Relaxed structures from a DFT study of these cases:
- an O vacancy near the interface of amorphous Al2O3 on amorphous InGaZn4O7
- an O vacancy with added H near the interface of amorphous Al2O3 on amorphous InGaZn4O7

They can include metastable forms and reference structures, such as a clean host or a free molecule. Learned potentials proposed many of the starting structures, and made any amorphous part.

A periodic cell (Al52Ga11HIn11O154Zn44, charge +1), relaxed in r2SCAN:
273
Lattice="11 0 0 0 11 0 0 0 25.5228" pbc="T T T"
O 2.181 0.333 0.044
Al 3.616 1.361 0.075
Zn 0.533 1.312 0.22
O 8.585 7.787 0.174
Al 10.698 4.567 0.341
Zn 2.259 6.992 0.399
Zn 10.545 7.912 0.44
Zn 5.089 8.621 0.392
Ga 6.625 0.499 0.542
In 7.632 5.862 0.645
O 6.999 9.733 0.603
O 3.212 8.846 0.797
O 3.045 5.585 1.402
O 6.02 7.177 1.424
Zn 8.604 2.3 1.452
O 4.013 1.917 1.72
O 10.399 1.546 1.846
O 7.639 3.974 2.027
O 10.846 4.459 2.128
O 0.904 7.584 2.091
In 7.765 8.445 2.133
O 6.882 1.335 2.176
Zn 4.495 6.481 2.409
O 8.687 6.555 2.507
In 5.697 3.102 2.551
Zn 1.376 5.669 2.563
Zn 2.394 8.903 2.652
Zn 10.745 10.887 2.827
O 9.56 9.339 2.973
O 1.691 10.681 3.025
Ga 3.061 0.953 3.067
Zn 0.327 2.77 3.17
O 4.834 4.835 3.391
In 8.915 4.813 3.63
Zn 10.536 7.683 3.553
O 3.81 7.872 3.628
O 6.971 9.523 3.693
O 2.166 2.443 3.78
O 4.42 10.957 3.788
Zn 6.347 0.489 3.872
O 1.917 5.466 4.445
O 5.438 2.417 4.532
Zn 5.262 8.911 4.485
Ga 8.688 9.994 4.633
O 10.181 3.371 4.689
O 10.305 0.16 4.803
In 3.338 3.846 4.789
Zn 5.71 5.745 4.905
O 0.936 8.373 4.859
O 9.922 6.304 5.011
Zn 2.605 7.291 5.089
O 7.541 4.986 5.264
Zn 1.035 10.323 5.293
O 7.69 0.407 5.372
O 6.37 7.376 5.599
Zn 4.373 0.596 5.677
In 0.337 4.833 5.756
O 8.947 8.636 5.838
Zn 9.452 1.564 5.932
Ga 8.146 6.857 5.937
O 2.513 0.294 6.141
O 4.639 4.649 6.149
In 6.472 3.238 6.243
O 5.056 9.775 6.213
O 1.841 3.593 6.634
In 10.777 7.966 6.64
O 3.296 7.726 6.825
Zn 6.668 10.787 6.942
Zn 1.565 1.641 7.045
O 5.464 1.443 7.105
O 8.236 2.469 7.153
Zn 5.414 8.175 7.291
O 0.591 6.171 7.418
O 0.83 9.567 7.385
Zn 2.935 9.629 7.352
O 10.743 1.497 7.581
O 8.76 6.874 7.747
Zn 4.7 5.109 8.037
O 6.267 4.029 8.249
Zn 2.386 6.805 8.219
O 6.771 9.557 8.421
Ga 1.992 3.846 8.512
Zn 4.263 1.188 8.605
Zn 9.734 2.871 8.551
O 5.607 6.751 8.558
Zn 0.086 10.85 8.626
Zn 7.016 2.327 8.809
O 2.586 2.13 8.87
Zn 7.314 5.624 8.887
Zn 10.247 5.726 8.945
O 3.883 10.3 8.924
O 3.113 5.137 9.137
In 8.383 8.497 9.206
O 8.806 4.466 9.347
O 0.407 4.013 9.392
O 9.553 10.152 9.665
O 2.333 7.759 9.827
O 5.715 1.377 9.96
O 8.585 2.039 10.069
Zn 5.71 10.215 10.076
O 10.414 7.174 10.224
O 1.187 10.984 10.242
O 7.533 7.058 10.443
Zn 5.531 7.276 10.415
In 2.857 9.614 10.684
Ga 8.583 0.367 10.809
In 2.158 1.709 10.977
Ga 1.061 7.281 11.034
Ga 8.433 3.681 11.107
Zn 3.459 5.115 11.24
O 6.61 3.913 11.338
O 4.768 8.841 11.252
O 7.228 10.295 11.3
Ga 5.419 2.483 11.39
Zn 0.414 4.405 11.362
Zn 10.812 10.013 11.408
O 3.712 3.192 11.495
O 3.49 0.32 11.811
O 9.616 4.947 11.831
Zn 8.982 6.944 11.756
O 1.69 5.788 12.022
O 4.935 6.138 11.952
O 1.197 8.821 12.032
O 0.726 2.672 12.145
O 9.781 0.427 12.187
O 9.406 8.65 12.639
Zn 6.472 5.308 12.766
O 8.454 2.645 12.868
Zn 4.735 7.843 12.987
Zn 7.748 9.578 13.017
O 5.642 1.625 13.119
Ga 10.186 1.994 13.127
Al 4.125 0.538 13.412
O 8.003 6.23 13.606
Zn 0.015 8.594 13.68
Zn 9.667 5.277 13.786
O 3 7.538 13.859
Zn 4.31 3.274 14.049
Al 1.987 6.083 14.002
Ga 7.112 2.429 14.102
Zn 1.575 2.692 14.134
O 6.342 8.317 14.103
O 2.72 4.441 14.2
O 0.201 6.674 14.201
O 3.2 1.673 14.286
O 6.183 4.077 14.324
O 4.227 9.984 14.323
O 0.216 1.243 14.399
O 10.517 3.718 14.378
O 7.209 10.635 14.59
O 1.236 9.622 14.832
Al 2.857 8.921 14.927
Al 7.578 7.311 14.965
Al 5.787 9.758 15.241
Al 0.364 -0.001 15.545
O 7.792 1.893 15.751
O 9.055 7.822 15.834
O 9.709 10.423 15.949
Al 8.124 0.185 15.962
Al 5.887 4.779 16.046
O 4.347 5.716 15.987
O 1.801 6.021 15.955
Al 0.158 6.721 16.03
O 4.58 3.264 16.143
Al 10.742 3.773 16.099
Al 2.948 4.462 16.114
O 1.483 3.266 16.238
O 6.845 6.367 16.241
O 5.32 0.164 16.537
O 10.084 5.416 16.569
O 3.188 8.417 16.577
O 6.36 8.901 16.694
O 7.375 4.148 16.984
Al 9.727 8.97 16.966
O 0.892 0.534 17.056
Al 4.822 1.79 17.079
O 0.324 8.192 17.063
O 9.839 2.857 17.234
Al 3.513 6.516 17.388
Al 1.602 2.003 17.504
Al 7.945 2.526 17.516
Al 8.516 5.385 17.515
O 7.727 0.024 17.714
Al 6.422 7.467 17.796
Al 1.915 8.657 17.807
O 3.269 1.536 17.914
O 3.051 4.756 17.896
Al 6.068 10.249 17.96
O 6.146 2.325 18.195
O 5.022 6.564 18.427
O 7.778 6.612 18.579
O 2.42 7.213 18.619
O 9.462 9.428 18.671
O 2.193 10.035 18.831
O 1.079 2.949 18.904
O 8.768 1.907 19.096
Al 10.179 3.078 19.085
O 9.161 4.582 19.079
O 5.985 8.83 19.08
Al 8.922 0.143 19.23
Al 3.303 0.345 19.224
O 5.06 0.121 19.309
Al 2.481 4.192 19.428
Al 5.718 3.108 19.697
O 3.911 3.127 20.048
O 6.442 4.697 20.062
O 1.135 5.296 20.068
Al 8.18 5.622 20.144
Al 5.187 5.948 20.074
Al 9.985 8.496 20.065
O 0.712 8.405 20.157
O 10.658 0.248 20.268
Al 2.019 6.973 20.324
Al 1.167 10.141 20.411
O 9.334 6.98 20.489
O 3.559 5.612 20.624
Al 5.032 8.662 20.567
O 7.738 10.824 20.558
O 2.433 0.433 20.777
Al 6.076 0.355 20.825
O 10.522 3.029 20.937
O 3.3 8.361 20.985
O 5.851 2.07 21.127
O 5.846 7.174 21.201
Al 0.582 4.344 21.408
Al 10.732 1.428 21.664
O 9.493 9.181 21.653
O 5.294 10.003 21.667
Al 4.168 2.635 21.787
O 2.205 3.729 22.034
O 8.353 5.539 22.049
O 1.827 6.651 22.142
Al 9.018 7.295 22.207
Al 8.392 10.498 22.222
O 0.947 10.06 22.358
O 9.229 1.138 22.538
Al 3.269 5.36 22.47
Al 2.34 0.314 22.569
O 4.698 4.107 22.707
O 3.936 1.166 22.767
Al 2.96 8.089 22.754
O 1.058 1.609 22.94
O 6.831 0.327 23.025
O 10.812 4.799 22.959
Al 5.951 7.256 23.094
O 7.627 7.915 23.05
O 4.198 6.84 23.168
Al 9.006 4.558 23.32
O 10.431 7.493 23.293
O 7.565 3.374 23.366
Al 10.609 9.315 23.375
Al 5.063 10.598 23.387
O 3.248 9.866 23.507
Al 7.894 1.649 23.572
Al 0.827 6.365 23.664
Al 1.649 3.244 23.768
Al 6.066 4.266 23.769
O 8.958 9.963 23.899
O 2.284 5.081 24.065
O 5.747 8.888 24.108
O 1.937 7.871 24.244
O 6.48 5.873 24.253
Al 7.697 8.912 24.565
O 3.047 2.747 24.765
Al 2.126 9.585 25.03
O 5.043 0.443 25.098
O 0.41 3.144 25.111
O 9.086 4.715 25.11
O 0.3 9.561 25.091
O 7.963 1.519 25.306
H 5.351 3.902 25.384
O 0.356 6.138 25.433
Zn 3.573 4.426 25.491

A periodic cell (Al52Ga11HIn11O154Zn44, net moment 1 μB), relaxed in r2SCAN:
273
Lattice="11 0 0 0 11 0 0 0 25.5228" pbc="T T T"
O 2.173 0.335 0.001
Al 3.613 1.356 0.065
Zn 0.534 1.319 0.238
O 8.581 7.78 0.168
Al 10.697 4.562 0.336
Zn 2.243 7 0.417
Zn 5.086 8.621 0.401
Ga 6.618 0.498 0.547
Zn 10.538 7.901 0.454
O 6.999 9.731 0.602
In 7.625 5.85 0.652
O 3.207 8.854 0.791
O 3.05 5.585 1.394
O 6.018 7.179 1.421
Zn 8.594 2.303 1.459
O 4.004 1.909 1.706
O 10.39 1.537 1.836
O 7.617 3.982 2.006
O 10.858 4.451 2.117
O 0.909 7.576 2.079
In 7.765 8.438 2.141
O 6.88 1.333 2.175
Zn 4.5 6.475 2.417
O 8.697 6.55 2.501
In 5.684 3.103 2.564
Zn 1.383 5.651 2.573
Zn 2.392 8.901 2.661
Zn 10.739 10.887 2.832
O 9.562 9.33 2.983
O 1.691 10.681 3.013
Ga 3.062 0.953 3.068
Zn 0.321 2.765 3.174
O 4.824 4.838 3.411
Zn 10.541 7.668 3.545
In 8.9 4.801 3.629
O 3.812 7.876 3.625
O 6.978 9.518 3.704
O 2.164 2.44 3.779
O 4.43 10.951 3.773
Zn 6.364 0.483 3.868
O 5.427 2.403 4.55
O 1.907 5.471 4.457
Zn 5.25 8.933 4.484
O 10.167 3.359 4.69
Ga 8.7 9.99 4.651
O 10.314 0.156 4.809
In 3.329 3.849 4.807
O 0.955 8.387 4.838
Zn 5.704 5.763 4.915
O 9.914 6.323 5.014
Zn 2.613 7.283 5.091
O 7.536 4.995 5.269
Zn 1.06 10.342 5.28
O 7.698 0.408 5.377
O 6.376 7.394 5.607
Zn 4.397 0.649 5.656
In 0.32 4.83 5.77
Zn 9.458 1.587 5.913
Ga 8.154 6.863 5.941
O 8.95 8.656 5.893
O 2.537 0.323 6.129
In 6.479 3.257 6.246
O 4.649 4.654 6.162
O 5.036 9.796 6.22
O 1.852 3.601 6.646
In 10.811 7.987 6.619
O 3.31 7.726 6.826
Zn 6.668 10.791 6.939
Zn 1.564 1.653 7.033
O 5.488 1.454 7.125
O 8.242 2.479 7.154
Zn 5.419 8.174 7.282
Zn 2.983 9.651 7.318
O 0.596 6.193 7.43
O 0.868 9.582 7.379
O 10.749 1.5 7.584
O 8.73 6.845 7.761
Zn 4.703 5.114 8.043
Zn 2.392 6.818 8.223
O 6.27 4.031 8.269
O 6.766 9.565 8.424
Zn 9.733 2.881 8.539
Ga 1.996 3.853 8.519
Zn 4.263 1.195 8.599
O 5.604 6.759 8.567
Zn 0.094 10.85 8.616
Zn 7.012 2.312 8.796
O 2.595 2.139 8.893
Zn 7.319 5.627 8.878
Zn 10.252 5.732 8.932
O 3.891 10.308 8.931
O 3.119 5.141 9.158
In 8.384 8.491 9.169
O 0.415 4.018 9.405
O 8.815 4.471 9.359
O 9.556 10.143 9.666
O 2.356 7.749 9.848
O 5.71 1.381 9.969
O 8.585 2.038 10.069
Zn 5.713 10.222 10.075
O 10.427 7.165 10.237
O 1.187 10.984 10.245
O 7.537 7.076 10.448
Zn 5.537 7.288 10.417
In 2.86 9.62 10.676
Ga 8.587 0.365 10.802
In 2.157 1.713 10.978
Ga 1.073 7.277 11.042
Ga 8.437 3.682 11.1
Zn 3.466 5.121 11.228
O 4.771 8.85 11.261
O 7.219 10.321 11.316
Ga 5.426 2.485 11.394
O 6.617 3.911 11.355
Zn 0.414 4.41 11.362
Zn 10.812 10.002 11.392
O 3.723 3.199 11.548
Zn 8.99 6.948 11.745
O 3.478 0.322 11.823
O 9.616 4.947 11.842
O 1.696 5.787 12.041
O 4.938 6.143 11.956
O 1.197 8.82 12.039
O 9.787 0.42 12.183
O 0.729 2.674 12.156
O 9.403 8.645 12.653
Zn 6.479 5.315 12.763
O 8.459 2.643 12.876
Zn 4.732 7.846 12.984
Zn 7.747 9.579 13.013
O 5.641 1.624 13.13
Ga 10.187 1.986 13.119
Al 4.119 0.544 13.419
O 8.003 6.232 13.615
Zn 0.018 8.597 13.679
Zn 9.668 5.284 13.788
O 3.002 7.541 13.867
Zn 4.301 3.282 14.013
Al 1.991 6.084 14.001
Ga 7.112 2.432 14.101
Zn 1.571 2.696 14.134
O 6.337 8.318 14.106
O 2.716 4.444 14.212
O 0.209 6.679 14.218
O 3.197 1.676 14.3
O 6.181 4.079 14.322
O 4.225 9.99 14.329
O 0.205 1.252 14.411
O 10.525 3.731 14.385
O 7.21 10.631 14.595
O 1.236 9.629 14.836
Al 2.857 8.927 14.929
Al 7.573 7.314 14.966
Al 5.785 9.759 15.24
Al 0.362 0.003 15.549
O 7.79 1.892 15.754
O 9.039 7.828 15.846
Al 8.123 0.185 15.963
Al 5.885 4.778 16.039
O 4.349 5.715 15.988
O 1.816 6.027 15.973
Al 0.173 6.719 16.042
O 9.709 10.426 15.953
O 4.578 3.264 16.138
Al 10.746 3.778 16.102
Al 2.958 4.452 16.115
O 1.484 3.268 16.245
O 6.841 6.368 16.241
O 5.319 0.166 16.539
O 10.09 5.423 16.58
O 3.186 8.424 16.579
O 6.347 8.9 16.696
O 7.376 4.151 16.978
Al 9.724 8.971 16.967
O 0.889 0.536 17.061
Al 4.82 1.791 17.073
O 0.323 8.197 17.064
O 9.839 2.861 17.233
Al 3.499 6.513 17.38
Al 1.602 2.005 17.508
Al 7.945 2.531 17.512
Al 8.512 5.392 17.512
O 7.725 0.017 17.714
Al 6.413 7.467 17.794
Al 1.915 8.661 17.808
O 3.27 1.534 17.913
O 3.055 4.749 17.899
Al 6.064 10.25 17.963
O 6.146 2.326 18.188
O 5.011 6.569 18.424
O 7.769 6.612 18.578
O 2.411 7.211 18.614
O 9.463 9.429 18.67
O 2.195 10.037 18.831
O 1.078 2.949 18.908
O 8.765 1.906 19.09
Al 10.176 3.079 19.084
O 9.154 4.583 19.076
O 5.984 8.829 19.08
Al 8.92 0.143 19.228
Al 3.306 0.346 19.227
O 5.062 0.123 19.315
Al 2.484 4.195 19.436
Al 5.716 3.103 19.692
O 3.91 3.118 20.044
O 6.437 4.694 20.051
O 1.126 5.298 20.06
Al 8.174 5.623 20.142
Al 5.181 5.944 20.066
Al 9.984 8.498 20.064
O 0.711 8.409 20.153
O 10.656 0.251 20.263
Al 2.014 6.973 20.32
Al 1.165 10.143 20.412
O 9.332 6.982 20.481
O 3.551 5.604 20.611
Al 5.031 8.655 20.565
O 7.738 10.821 20.555
O 2.432 0.43 20.777
Al 6.079 0.351 20.84
O 10.513 3.03 20.932
O 3.299 8.354 20.978
O 5.855 2.07 21.122
O 5.846 7.166 21.193
Al 0.574 4.346 21.401
O 9.492 9.182 21.647
Al 10.728 1.43 21.662
O 5.293 9.991 21.666
Al 4.172 2.63 21.782
O 2.198 3.731 22.017
O 8.349 5.54 22.039
O 1.825 6.649 22.134
Al 9.016 7.295 22.201
Al 8.391 10.496 22.222
O 0.942 10.062 22.355
O 9.226 1.136 22.534
Al 3.265 5.355 22.463
Al 2.338 0.312 22.571
O 4.698 4.108 22.686
O 3.939 1.159 22.756
Al 2.96 8.082 22.75
O 1.059 1.612 22.923
O 10.804 4.803 22.946
O 6.826 0.328 23.005
O 7.624 7.92 23.04
Al 5.952 7.25 23.092
O 4.198 6.834 23.153
Al 8.998 4.56 23.315
O 10.432 7.491 23.279
O 7.561 3.373 23.35
Al 10.607 9.31 23.378
Al 5.06 10.584 23.388
O 3.247 9.857 23.494
Al 7.888 1.65 23.568
Al 0.827 6.363 23.662
Al 1.648 3.242 23.759
Al 6.058 4.262 23.765
O 8.954 9.961 23.895
O 2.281 5.074 24.051
O 5.744 8.881 24.107
O 6.483 5.871 24.236
O 1.942 7.862 24.239
Al 7.696 8.907 24.568
O 3.051 2.744 24.746
Al 2.121 9.579 25.024
O 5.041 0.435 25.088
O 0.411 3.143 25.096
O 9.086 4.714 25.099
O 0.297 9.543 25.086
O 7.949 1.519 25.3
H 5.34 3.883 25.331
O 0.352 6.134 25.421
Zn 3.563 4.419 25.493

A periodic cell (Al52Ga11HIn11O154Zn44, charge +3), relaxed in r2SCAN:
273
Lattice="11 0 0 0 11 0 0 0 25.5228" pbc="T T T"
Al 3.67 1.43 0.031
Zn 3.042 4.43 0.195
O 8.593 7.774 0.212
Zn 0.539 1.323 0.265
Al 10.697 4.596 0.35
Zn 5.079 8.659 0.377
Ga 6.641 0.514 0.534
Zn 2.185 7.137 0.495
Zn 10.542 7.974 0.534
O 6.982 9.731 0.604
In 7.718 5.824 0.739
O 3.22 8.921 0.806
O 6.002 7.09 1.27
Zn 8.601 2.294 1.454
O 2.943 5.695 1.5
O 4.037 1.998 1.68
O 10.391 1.577 1.838
O 7.636 3.978 2.014
O 10.804 4.495 2.138
O 0.869 7.662 2.127
In 7.753 8.45 2.146
O 6.893 1.336 2.173
Zn 4.518 6.504 2.418
In 5.717 3.104 2.612
O 8.621 6.556 2.564
Zn 1.269 5.756 2.665
Zn 2.426 8.984 2.71
Zn 10.767 10.905 2.84
O 9.547 9.374 2.937
O 1.702 10.763 2.855
Ga 3.063 1.014 3.033
Zn 0.319 2.789 3.186
O 4.846 4.858 3.385
O 3.815 7.893 3.621
O 2.176 2.503 3.738
In 8.923 4.814 3.684
Zn 10.521 7.772 3.663
O 6.942 9.53 3.674
O 4.391 0 3.769
Zn 6.32 0.491 3.88
O 1.91 5.5 4.485
Zn 5.275 8.892 4.52
O 5.444 2.425 4.553
Ga 8.674 10.025 4.61
O 10.188 3.367 4.708
O 10.3 0.178 4.793
In 3.324 3.875 4.815
Zn 5.715 5.751 4.929
O 0.944 8.409 4.911
O 9.945 6.283 5.012
Zn 2.607 7.322 5.118
O 7.543 4.995 5.292
O 7.679 0.417 5.358
Zn 0.948 10.333 5.445
O 6.373 7.39 5.608
Zn 4.346 0.592 5.679
O 8.992 8.613 5.721
In 0.342 4.832 5.8
Zn 9.454 1.58 5.941
Ga 8.15 6.878 5.942
O 2.493 0.291 6.158
O 4.644 4.661 6.158
O 5.061 9.793 6.21
In 6.466 3.237 6.274
O 1.862 3.598 6.644
In 10.748 7.954 6.721
O 3.313 7.748 6.843
Zn 6.663 10.816 6.952
O 5.444 1.448 7.097
Zn 1.59 1.653 7.09
O 8.23 2.457 7.168
Zn 5.431 8.206 7.32
O 0.615 6.164 7.448
O 0.803 9.576 7.42
Zn 2.937 9.637 7.382
O 10.752 1.507 7.577
O 8.833 6.962 7.731
Zn 4.707 5.121 8.05
Zn 2.406 6.816 8.235
O 6.263 4.027 8.27
O 6.778 9.564 8.414
Ga 2.002 3.864 8.531
Zn 4.275 1.199 8.619
Zn 9.748 2.877 8.559
O 5.63 6.757 8.562
Zn 0.087 10.883 8.661
Zn 7.036 2.337 8.835
O 2.603 2.149 8.893
Zn 7.302 5.62 8.935
O 3.892 10.312 8.938
Zn 10.258 5.732 8.976
O 3.126 5.15 9.155
O 8.811 4.479 9.335
In 8.381 8.526 9.258
O 0.412 4.012 9.403
O 9.566 10.173 9.688
O 2.337 7.781 9.833
O 5.732 1.38 9.968
O 8.609 2.05 10.082
Zn 5.713 10.224 10.084
O 10.418 7.194 10.234
O 1.2 0.003 10.262
Zn 5.533 7.287 10.421
O 7.539 7.054 10.452
In 2.867 9.627 10.704
Ga 8.592 0.381 10.829
In 2.175 1.722 10.996
Ga 1.067 7.297 11.038
Ga 8.448 3.688 11.114
Zn 3.469 5.127 11.247
O 6.624 3.925 11.33
O 4.779 8.85 11.263
O 7.254 10.267 11.282
Ga 5.437 2.491 11.393
Zn 0.433 4.406 11.374
Zn 10.83 10.039 11.433
O 3.734 3.206 11.546
O 3.504 0.332 11.823
O 9.631 4.955 11.825
Zn 8.993 6.945 11.765
O 1.699 5.8 12.023
O 4.947 6.144 11.954
O 1.202 8.832 12.045
O 9.773 0.426 12.223
O 0.739 2.676 12.164
O 9.404 8.638 12.666
Zn 6.484 5.316 12.762
O 8.457 2.651 12.865
Zn 4.745 7.841 12.993
Zn 7.761 9.586 13.02
O 5.658 1.628 13.119
Ga 10.191 2.004 13.143
Al 4.143 0.541 13.424
O 8.014 6.22 13.618
Zn 0.021 8.581 13.684
Zn 9.682 5.274 13.779
O 3.007 7.54 13.856
Zn 4.307 3.293 13.992
Al 1.992 6.091 13.99
Ga 7.116 2.439 14.095
Zn 1.592 2.677 14.137
O 6.344 8.289 14.135
O 2.716 4.449 14.202
O 0.212 6.659 14.212
O 3.228 1.675 14.316
O 6.189 4.085 14.324
O 4.239 9.981 14.324
O 0.229 1.241 14.408
O 10.498 3.702 14.378
O 7.204 10.623 14.592
O 1.237 9.606 14.847
Al 2.865 8.922 14.92
Al 7.609 7.307 14.968
Al 5.792 9.735 15.243
Al 0.364 10.987 15.541
O 7.772 1.892 15.751
O 9.089 7.804 15.847
Al 8.123 0.186 15.952
Al 5.883 4.76 16.042
O 4.38 5.736 15.971
O 1.828 6.045 15.975
Al 0.161 6.715 16.04
O 9.705 10.421 15.954
O 4.571 3.277 16.131
Al 10.724 3.758 16.094
Al 2.959 4.464 16.089
O 1.475 3.271 16.233
O 6.947 6.341 16.295
O 5.307 0.151 16.546
O 10.072 5.405 16.569
O 3.212 8.421 16.574
O 6.395 8.901 16.707
Al 4.795 1.786 17.035
O 7.336 4.125 17.028
Al 9.745 8.97 16.964
O 0.889 0.503 17.063
O 0.337 8.186 17.087
O 9.828 2.825 17.227
Al 3.501 6.53 17.346
Al 8.452 5.424 17.443
Al 1.587 1.986 17.472
Al 7.932 2.502 17.519
O 7.721 0.052 17.716
Al 6.425 7.481 17.81
Al 1.935 8.672 17.796
O 3.258 1.542 17.905
O 3.06 4.767 17.871
Al 6.062 10.266 17.963
O 6.101 2.325 18.194
O 5.056 6.507 18.404
O 7.77 6.617 18.648
O 2.458 7.237 18.626
O 9.425 9.394 18.672
O 2.202 10.04 18.841
O 1.059 2.941 18.876
O 9.152 4.575 19.046
O 8.752 1.913 19.115
Al 10.165 3.066 19.064
O 5.934 8.831 19.068
Al 8.91 0.142 19.221
Al 3.291 0.365 19.228
O 5.048 0.132 19.345
Al 2.42 4.17 19.344
Al 5.603 3.08 19.665
O 3.836 3.143 20.024
Al 9.986 8.465 20.05
O 1.15 5.293 20.054
Al 8.301 5.667 20.1
Al 5.145 6.012 20.07
O 0.707 8.414 20.169
O 10.643 0.234 20.259
Al 2.032 6.985 20.323
O 6.362 4.663 20.355
Al 1.161 10.145 20.398
Al 4.975 8.739 20.548
O 7.719 10.853 20.547
O 3.545 5.694 20.643
O 9.462 6.902 20.59
O 2.406 0.449 20.788
Al 6.074 0.399 20.859
O 10.537 3.031 20.935
O 3.269 8.414 21.001
O 5.806 2.126 21.134
O 5.819 7.237 21.197
Al 0.606 4.346 21.392
O 9.379 9.137 21.603
Al 10.743 1.419 21.652
O 5.28 10.033 21.68
Al 4.072 2.699 21.794
O 2.244 3.73 22.041
O 8.173 5.471 22.012
O 1.81 6.691 22.149
Al 9.032 7.398 22.239
Al 8.389 10.515 22.196
Al 6.544 4.47 22.323
O 0.898 10.097 22.385
Al 3.284 5.404 22.472
Al 2.322 0.334 22.581
O 9.276 1.082 22.557
O 4.772 4.186 22.553
O 3.902 1.215 22.785
Al 2.911 8.135 22.763
O 1.06 1.649 22.949
O 10.79 4.87 22.898
O 6.828 0.367 22.973
Al 5.883 7.369 23.041
O 7.733 3.333 23.07
O 4.165 6.905 23.202
O 7.62 7.772 23.167
Al 9.074 4.532 23.281
O 10.426 7.552 23.329
Al 5.052 10.644 23.382
Al 7.913 1.66 23.533
Al 10.624 9.363 23.469
O 3.238 9.896 23.5
Al 1.693 3.24 23.75
Al 0.825 6.415 23.681
O 6.354 5.673 23.892
O 8.924 9.93 23.882
O 2.229 5.113 24.038
O 5.757 8.931 24.083
H 5.501 5.347 24.212
O 1.907 7.927 24.271
Al 7.69 8.887 24.598
O 3.193 2.881 24.734
Al 2.138 9.661 25.043
O 5.063 0.458 25.086
O 9.081 4.703 25.069
O 0.52 3.205 25.154
O 0.301 9.642 25.158
O 7.928 1.587 25.271
O 0.332 6.175 25.449
O 2.212 0.441 25.461
